Relaxed structures from a DFT study of a Si vacancy near the interface of HfO2/SiO2 on Si0.75Ge0.25(001) strained to Si

They can include metastable forms and reference structures, such as a clean host or a free molecule. Learned potentials proposed many of the starting structures, and made any amorphous part.

A periodic cell (Ge22H4Hf33O130Si99, charge +3, net moment 1 μB), relaxed in HSE06:
288
Lattice="10.8885 0 0 0 10.8885 0 1.0626 -0.3853 38.1647" pbc="T T T"
O 2.849 2.814 0.197
Si 4.055 3.908 0.212
O 8.323 8.187 0.244
Si 9.491 9.312 0.185
Si 1.597 1.801 0.334
Si 2.01 7.115 0.267
Si 4.069 9.475 0.282
Si 7.229 7.016 0.396
Si 7.506 1.848 0.468
Si 9.144 3.619 0.482
Si 0.261 8.185 1.512
Ge 2.837 0.129 1.624
Si 8.536 0.11 1.631
Si 5.696 2.835 1.626
Si 3.077 5.563 1.639
Ge 5.585 8.229 1.637
Ge 0.059 2.813 1.811
Ge 8.327 5.421 1.794
Ge 7.02 9.675 2.931
Si 4.296 1.489 2.981
Ge 1.573 4.276 2.999
Si 9.857 6.828 2.976
Si 1.514 9.563 2.994
Si 4.336 6.854 3.114
Si 9.76 1.335 3.196
Si 6.914 4.128 3.17
Ge 8.421 8.237 4.322
Si 5.637 0.112 4.362
Si 2.903 8.226 4.376
Si 0.266 0.01 4.486
Si 8.352 2.757 4.453
Ge 2.938 2.868 4.462
Si 0.239 5.541 4.502
Si 5.632 5.518 4.529
Si 4.247 9.626 5.73
Si 1.591 1.419 5.823
Si 6.965 1.418 5.762
Si 9.747 4.123 5.803
Si 7.08 6.83 5.795
Si 1.615 6.905 5.834
Si 9.736 9.569 5.766
Si 4.261 4.281 5.94
Si 5.868 8.448 6.94
Ge 8.348 0.04 7.121
Si 2.952 0.073 7.183
Ge 5.581 2.738 7.163
Si 0.233 2.78 7.184
Si 8.423 5.498 7.191
Ge 11.029 8.18 7.163
Ge 2.983 5.727 7.446
Si 9.752 1.378 8.525
Ge 6.987 4.132 8.519
Ge 1.583 9.533 8.522
Si 4.28 1.378 8.601
Si 1.568 4.151 8.596
Si 9.735 6.802 8.613
Si 7.023 9.557 8.617
Ge 2.997 7.929 9.745
Si 5.65 0.012 9.941
Si 11.028 -0.032 9.924
Si 2.924 2.773 9.92
Ge 8.338 2.661 9.989
Si 11.058 5.413 9.977
Si 8.363 8.156 9.951
Si 5.69 5.335 10.077
Si 1.534 1.357 11.13
Si 4.365 9.398 11.165
Si 9.679 4.071 11.304
Si 1.57 6.747 11.296
Si 6.957 6.832 11.289
Si 6.971 1.295 11.413
Si 4.264 4.052 11.406
Si 9.684 9.517 11.358
Ge 2.925 -0.031 12.431
Ge 11.044 2.607 12.57
Ge 8.288 5.396 12.713
Si 2.956 5.506 12.721
Si 11.096 8.14 12.651
Si 8.314 -0.07 12.807
Si 5.64 2.662 12.79
Ge 5.654 8.159 12.765
Ge 1.544 4.04 13.892
Si 1.623 9.534 13.867
Si 4.237 1.225 14.022
Si 9.717 6.814 14.036
Si 9.739 1.268 14.068
Si 6.935 4.044 14.184
Si 4.215 6.875 14.195
Ge 7.015 9.488 14.364
Si 2.615 2.443 15.22
Si 10.88 5.175 15.223
Si 0.515 0.117 15.295
Si 8.68 2.909 15.337
Si 3.234 8.728 15.365
Si 5.029 10.375 15.401
Si 5.813 5.719 15.469
Si 8.253 7.789 15.63
O 1.523 1.332 15.679
O 9.777 4.062 15.734
O 7.069 6.695 15.807
H 0.74 5.82 16.315
O 3.059 3.228 16.548
O 8.155 2.131 16.651
O 11.179 10.179 16.675
H 5.271 -0.038 16.789
O 2.455 8.61 16.809
O 5.092 5.409 16.873
O 8.902 8.017 17.098
Si 1.261 9.323 17.694
O 6.474 3.542 17.952
Si 2.576 3.331 18.109
O 10.036 5.866 18.126
Si 7.839 2.688 18.159
O 1.059 3.948 18.179
Si 5.309 4.616 18.276
Si 9.781 7.445 18.372
O 11.209 8.2 18.351
O 9.219 3.437 18.586
O 2.647 1.853 18.709
O 3.819 4.166 18.747
Si 10.497 4.448 18.801
O 1.948 10.24 18.812
O 7.396 1.501 19.119
O 5.945 5.523 19.438
Si 2.045 0.726 19.69
O 8.998 7.705 19.772
O 11.431 1.232 20.035
O 6.639 10.057 20.116
Si 7.501 0.526 20.405
O 10.711 4.681 20.358
O 9.102 0.255 20.548
O 2.916 0.551 21.018
Si 6.377 5.166 20.97
Si 10.357 1.009 21.203
O 7.818 4.505 21.215
Si 9.186 7.968 21.378
Hf 5.979 8.788 21.467
O 5.266 4.145 21.587
O 6.374 6.645 21.645
O 10.363 8.921 21.718
O 7.06 1.183 21.796
O 3.238 5.742 21.822
O 10.01 2.397 22.035
Hf 9.698 4.443 21.992
O 4.137 8.21 22.013
O 9.301 6.554 22.213
O 7.847 8.55 22.187
O 2.848 3.128 22.321
O 1.545 7.687 22.298
Si 3.877 4.354 22.355
O 10.992 0.253 22.484
Si 3.006 7.174 22.521
O 5.388 10.253 22.736
Hf 3.13 1.022 22.942
O 11.266 4.792 23.295
Hf 0.684 9.216 23.27
O 2.574 9.944 23.432
Hf 7.564 6.629 23.484
Hf 6.565 0.835 23.692
O 4.882 1.931 23.733
O 1.564 1.804 23.86
O 3.828 4.587 24.006
O 6.458 5.003 23.98
Hf 10.418 1.528 24.103
O 8.843 4.851 24.087
O 8.39 1.976 24.156
O 3.339 7.202 24.193
O 5.866 7.603 24.185
Hf 1.829 3.816 24.326
Hf 4.424 9.184 24.286
O 11.448 7.815 24.805
Hf 10.414 6.019 24.881
O 8.718 7.428 24.933
O 10.631 10.602 24.89
Hf 5.026 5.911 25.143
O 6.199 10.144 25.054
O 3.69 0.327 25.212
Hf 7.485 3.598 25.171
O 10.99 3.055 25.407
O 1.363 5.472 25.605
O 6.561 1.668 25.688
Hf 4.523 2.188 25.861
O 2.695 2.997 26.044
O 5.571 4.003 26.09
Hf 2.138 7.307 26.159
O 3.69 8.765 26.178
O 6.683 6.264 26.482
O 3.739 6.021 26.665
O 8.596 9.758 26.671
O 9.773 5.985 26.758
Hf 6.816 -0.256 26.911
Hf 8.288 7.574 26.931
Hf 10.514 10.422 26.939
O 1.441 0.769 27.023
O 1.264 9.113 27.023
O 7.969 3.744 27.069
Hf 3.004 10.466 27.056
O 9.917 1.451 27.2
Hf 0.92 2.707 27.304
O 4.668 0.898 27.504
O 6.503 8.809 27.721
Hf 6.494 4.914 28.049
O 1.91 6.882 28.218
O 9.965 7.923 28.171
O 7.243 1.128 28.342
O 10.371 3.903 28.364
Hf 8.855 2.489 28.529
O 2.227 3.774 28.481
O 4.891 3.672 28.631
Hf 3.361 5.463 28.64
O 8.015 6.162 28.701
Hf 9.947 5.854 28.886
O 5.201 6.391 29.005
O 2.758 9.697 29.017
O 10.608 10.318 29.029
Hf 0.821 8.506 29.119
Hf 5.577 1.872 29.346
O 0.909 1.859 29.537
Hf 5.768 8.323 29.544
O 7.279 3.454 29.569
O 5.378 10.46 29.796
O 3.722 1.494 30.078
O 11.042 6.942 30.28
O 9.242 1.855 30.432
Hf 2.348 2.961 30.356
O 2.876 5.109 30.538
O 7.376 8.219 30.544
Hf 10.877 0.478 30.732
Hf 3.583 10.347 30.664
O 9.53 4.625 30.935
O 0.918 9.355 31.037
O 4.406 8.468 31.062
O 5.856 2.47 31.413
Hf 7.917 3.224 31.54
O 1.941 0.841 31.783
O 1.068 3.681 31.834
Si 10.585 4.485 32.132
Si 7.712 8.417 32.104
O 3.514 3.393 32.224
O 7.083 4.907 32.274
Hf 11.156 7.854 32.263
O 9.882 0.089 32.45
O 2.396 7.212 32.433
O 9.169 7.861 32.389
O 7.457 9.958 32.502
Hf 2.513 5.187 32.595
Si 4.827 2.596 32.667
O 7.827 1.721 32.84
O 11.238 5.806 32.779
O 6.512 7.589 32.927
O 3.232 9.843 32.875
Si 8.416 0.25 33.086
O 4.245 1.143 33.107
O 4.738 5.951 33.122
Hf 4.068 7.955 33.093
Si 2.749 0.471 33.156
O 9.802 3.577 33.267
Si 6.384 5.942 33.251
O 5.425 3.32 34.014
O 11.215 8.692 34.095
O 1.934 0.781 34.492
O 2.432 5.203 34.588
O 8.277 0.063 34.725
O 7.195 5.853 34.685
Si 9.999 3.431 34.898
O 3.441 7.627 34.994
O 11.517 2.888 35.299
O 8.826 2.502 35.489
Si 5.116 2.793 35.518
O 9.643 4.899 35.477
O 9.287 7.459 35.465
Si 10.787 8.126 35.512
Si 1.963 1.96 35.593
O 3.496 2.534 35.567
Si 8.504 6.055 35.61
Si 2.464 6.466 35.572
Si 7.816 1.247 35.701
O 6.208 1.585 35.7
O 11.861 7.003 35.959
O 5.444 3.787 36.798
O 10.813 9.218 36.78
O 1.867 1.277 37.086
O 2.897 5.901 37.07
O 7.898 5.991 37.143
O 8.1 0.782 37.238
H 5.77 9.684 37.251
H 10.755 3.732 37.378
O 3.996 8.01 38.035

A periodic cell (Ge22H4Hf33O130Si99, charge -3, net moment 1 μB), relaxed in HSE06:
288
Lattice="10.8885 0 0 0 10.8885 0 1.0626 -0.3853 38.1647" pbc="T T T"
O 2.846 2.763 0.09
O 8.319 8.14 0.144
Si 9.483 9.272 0.242
Si 4.043 3.865 0.265
Si 2.007 7.069 0.328
Si 4.078 9.392 0.325
Si 1.607 1.742 0.366
Si 7.211 6.995 0.447
Si 7.492 1.806 0.535
Si 9.127 3.568 0.533
Si 0.252 8.142 1.535
Ge 2.836 0.059 1.588
Si 5.67 2.785 1.648
Si 8.512 0.053 1.666
Si 3.06 5.508 1.676
Ge 5.592 8.186 1.681
Ge 0.066 2.752 1.789
Ge 8.307 5.399 1.777
Si 4.295 1.391 2.98
Ge 1.543 4.206 3.035
Si 9.82 6.796 3.002
Si 1.527 9.517 3.011
Ge 7.03 9.627 3.017
Si 9.763 1.294 3.205
Si 6.901 4.109 3.172
Si 4.33 6.804 3.153
Si 5.603 0.049 4.408
Si 8.338 2.725 4.448
Ge 2.936 2.752 4.403
Ge 8.396 8.148 4.387
Si 2.909 8.198 4.419
Si 0.259 -0.046 4.496
Si 0.21 5.519 4.481
Si 5.638 5.474 4.568
Si 1.583 1.36 5.836
Si 6.968 1.389 5.779
Si 9.711 4.108 5.81
Si 4.17 4.185 5.849
Si 1.638 6.78 5.813
Si 4.344 9.508 5.806
Si 9.75 9.518 5.801
Si 6.971 6.904 5.876
Ge 5.566 2.763 7.138
Si 2.995 0.01 7.164
Ge 8.336 -0.006 7.152
Si 0.215 2.756 7.178
Si 8.358 5.517 7.171
Ge 0.216 8.114 7.164
Si 5.461 8.033 7.309
Ge 3.157 5.738 7.387
Si 1.602 4.181 8.442
Si 9.731 1.375 8.493
Ge 6.789 4.321 8.542
Ge 1.746 9.385 8.548
Si 6.938 9.481 8.471
Si 4.286 1.375 8.588
Si 9.717 6.802 8.6
Si 11.088 -0.066 9.865
Si 5.697 0.001 9.895
Si 2.918 2.829 9.852
Ge 8.274 2.771 9.902
Si 11.123 5.432 9.903
Si 5.27 5.802 9.908
Ge 3.336 7.795 9.888
Si 8.317 8.196 9.899
Si 1.548 1.391 11.066
Si 9.688 4.129 11.223
Si 6.912 6.848 11.236
Si 4.392 9.502 11.241
Si 4.27 4.162 11.318
Si 1.606 6.786 11.281
Si 9.685 9.532 11.303
Si 6.978 1.346 11.353
Ge 2.939 0.07 12.425
Ge 11.028 2.643 12.481
Ge 8.292 5.474 12.619
Si 11.097 8.164 12.611
Si 5.628 2.742 12.695
Si 2.933 5.505 12.72
Si 8.332 -0.021 12.756
Ge 5.71 8.22 12.766
Si 1.631 9.579 13.819
Ge 1.508 4.044 13.869
Si 4.256 1.321 13.996
Si 9.755 1.319 14.027
Si 9.71 6.85 14.01
Si 6.958 4.097 14.098
Si 4.233 6.904 14.158
Ge 7.045 9.549 14.357
Si 0.534 0.158 15.242
Si 2.608 2.471 15.183
Si 10.852 5.199 15.181
Si 8.668 2.961 15.274
Si 3.256 8.767 15.295
Si 5.846 5.754 15.41
Si 5.033 10.433 15.351
Si 8.249 7.832 15.601
O 1.564 1.334 15.729
O 9.745 4.108 15.774
O 7.065 6.743 15.867
H 0.711 5.816 16.299
O 3.05 3.278 16.531
O 8.129 2.194 16.624
O 11.161 10.214 16.646
H 5.22 -0.004 16.763
O 5.158 5.363 16.845
O 2.47 8.647 16.774
O 8.893 8.045 17.114
Si 1.263 9.348 17.609
Si 7.858 2.684 18.134
Si 2.582 3.377 18.066
O 6.459 3.497 18.104
O 1.064 3.981 18.205
O 10.028 5.901 18.186
Si 5.316 4.626 18.255
Si 9.792 7.493 18.346
O 11.228 8.234 18.336
O 9.225 3.446 18.608
O 2.651 1.905 18.702
O 3.816 4.207 18.745
Si 10.495 4.467 18.787
O 1.931 10.264 18.768
O 7.51 1.449 19.098
O 5.93 5.556 19.436
Si 2.038 0.745 19.613
O 9.051 7.763 19.795
O 11.43 1.249 20.017
O 6.667 10.046 20.124
Si 7.542 0.509 20.397
O 10.704 4.666 20.367
O 9.132 0.208 20.625
O 2.919 0.558 20.947
Si 6.369 5.166 20.948
Si 10.397 1 21.207
O 7.802 4.488 21.216
Si 9.189 7.97 21.398
Hf 5.971 8.773 21.45
O 5.254 4.151 21.578
O 6.38 6.626 21.663
O 7.069 1.179 21.78
O 3.195 5.731 21.821
O 4.117 8.172 21.794
O 10.328 8.927 21.855
O 10.028 2.377 22.05
Hf 9.684 4.43 21.972
O 9.3 6.537 22.21
O 7.837 8.524 22.199
O 2.83 3.133 22.28
Si 3.861 4.356 22.331
O 1.559 7.719 22.303
O 11.101 0.269 22.473
Si 3.029 7.199 22.47
O 5.389 10.218 22.736
Hf 3.123 1.024 22.843
O 11.247 4.774 23.288
Hf 0.728 9.233 23.31
O 2.648 9.964 23.445
Hf 7.566 6.629 23.49
Hf 6.579 0.822 23.677
O 4.843 1.87 23.675
O 1.614 1.798 23.876
O 3.832 4.567 23.99
O 6.447 4.999 23.979
Hf 10.448 1.531 24.107
O 8.835 4.853 24.099
O 3.392 7.229 24.131
O 8.414 1.97 24.16
O 5.877 7.614 24.189
Hf 1.826 3.821 24.313
Hf 4.462 9.229 24.375
O 11.464 7.835 24.831
Hf 10.413 6.029 24.866
O 8.743 7.435 24.92
O 10.683 10.613 24.898
O 6.306 10.131 25.024
Hf 5.022 5.918 25.136
Hf 7.475 3.594 25.171
O 3.813 0.252 25.326
O 11.008 3.032 25.407
O 6.523 1.702 25.624
O 1.377 5.478 25.558
Hf 4.497 2.213 25.827
O 2.681 3.031 26.036
O 5.56 4.012 26.098
Hf 2.123 7.295 26.201
O 3.667 8.689 26.191
O 6.705 6.269 26.456
O 3.731 6.001 26.658
O 9.837 5.988 26.75
O 8.625 9.765 26.695
Hf 6.685 -0.273 26.949
Hf 8.336 7.623 26.938
Hf 10.528 10.408 26.961
O 1.54 0.757 27.082
O 7.979 3.747 27.058
O 1.304 9.113 27.079
O 9.976 1.445 27.218
Hf 3.124 10.419 27.151
Hf 0.964 2.67 27.324
O 4.654 1.151 27.555
O 6.694 8.711 27.769
Hf 6.533 4.966 28.044
O 1.913 6.861 28.237
O 10.009 7.924 28.175
O 7.249 1.159 28.319
O 10.394 3.896 28.36
Hf 8.868 2.48 28.523
O 2.26 3.76 28.491
O 4.917 3.803 28.692
Hf 3.406 5.451 28.665
O 8.065 6.156 28.699
Hf 9.996 5.847 28.883
O 5.214 6.453 28.986
O 10.624 10.32 29.045
O 2.772 9.697 29.123
Hf 0.839 8.509 29.164
Hf 5.592 1.948 29.324
Hf 5.783 8.371 29.524
O 0.921 1.865 29.555
O 7.305 3.472 29.559
O 5.425 10.515 29.767
O 3.755 1.536 30.1
O 11.06 6.929 30.288
O 9.253 1.858 30.418
Hf 2.355 2.969 30.381
O 2.881 5.111 30.544
O 7.361 8.199 30.563
Hf 3.662 10.396 30.72
Hf 10.886 0.478 30.754
O 9.551 4.63 30.931
O 4.467 8.526 31.099
O 11.738 9.354 31.077
O 5.856 2.535 31.411
Hf 7.925 3.246 31.549
O 1.95 0.837 31.775
O 1.069 3.683 31.849
Si 7.703 8.411 32.119
O 3.509 3.397 32.243
Si 10.585 4.484 32.15
O 7.091 4.937 32.257
Hf 11.147 7.858 32.325
O 2.405 7.22 32.421
O 9.162 7.849 32.381
O 9.877 0.119 32.459
O 7.467 9.96 32.488
Hf 2.515 5.193 32.629
Si 4.835 2.612 32.681
O 7.807 1.716 32.791
O 11.242 5.805 32.791
O 3.222 9.845 32.889
O 4.257 1.122 33.026
O 6.512 7.598 32.959
Si 8.405 0.261 33.097
O 4.743 5.954 33.11
Hf 4.066 7.955 33.132
Si 2.746 0.478 33.165
O 9.783 3.579 33.262
Si 6.39 5.943 33.272
O 5.429 3.311 34.027
O 11.18 8.713 34.113
O 1.924 0.79 34.477
O 2.453 5.21 34.587
O 8.25 0.074 34.717
O 7.193 5.836 34.685
Si 9.987 3.427 34.922
O 3.426 7.613 34.986
O 11.514 2.879 35.256
O 8.793 2.494 35.435
O 9.267 7.453 35.419
O 3.486 2.532 35.494
O 9.631 4.903 35.455
Si 1.96 1.95 35.622
Si 5.109 2.794 35.56
Si 2.454 6.453 35.62
Si 10.759 8.132 35.552
Si 7.802 1.238 35.744
O 6.193 1.565 35.676
Si 8.488 6.054 35.657
O 11.832 6.974 35.882
O 5.438 3.779 36.809
O 10.82 9.196 36.799
O 1.877 1.242 37.066
O 2.853 5.881 37.083
O 7.869 5.99 37.146
O 8.116 0.777 37.242
H 5.787 9.579 37.277
H 10.663 3.601 37.364
O 4.03 7.911 37.996
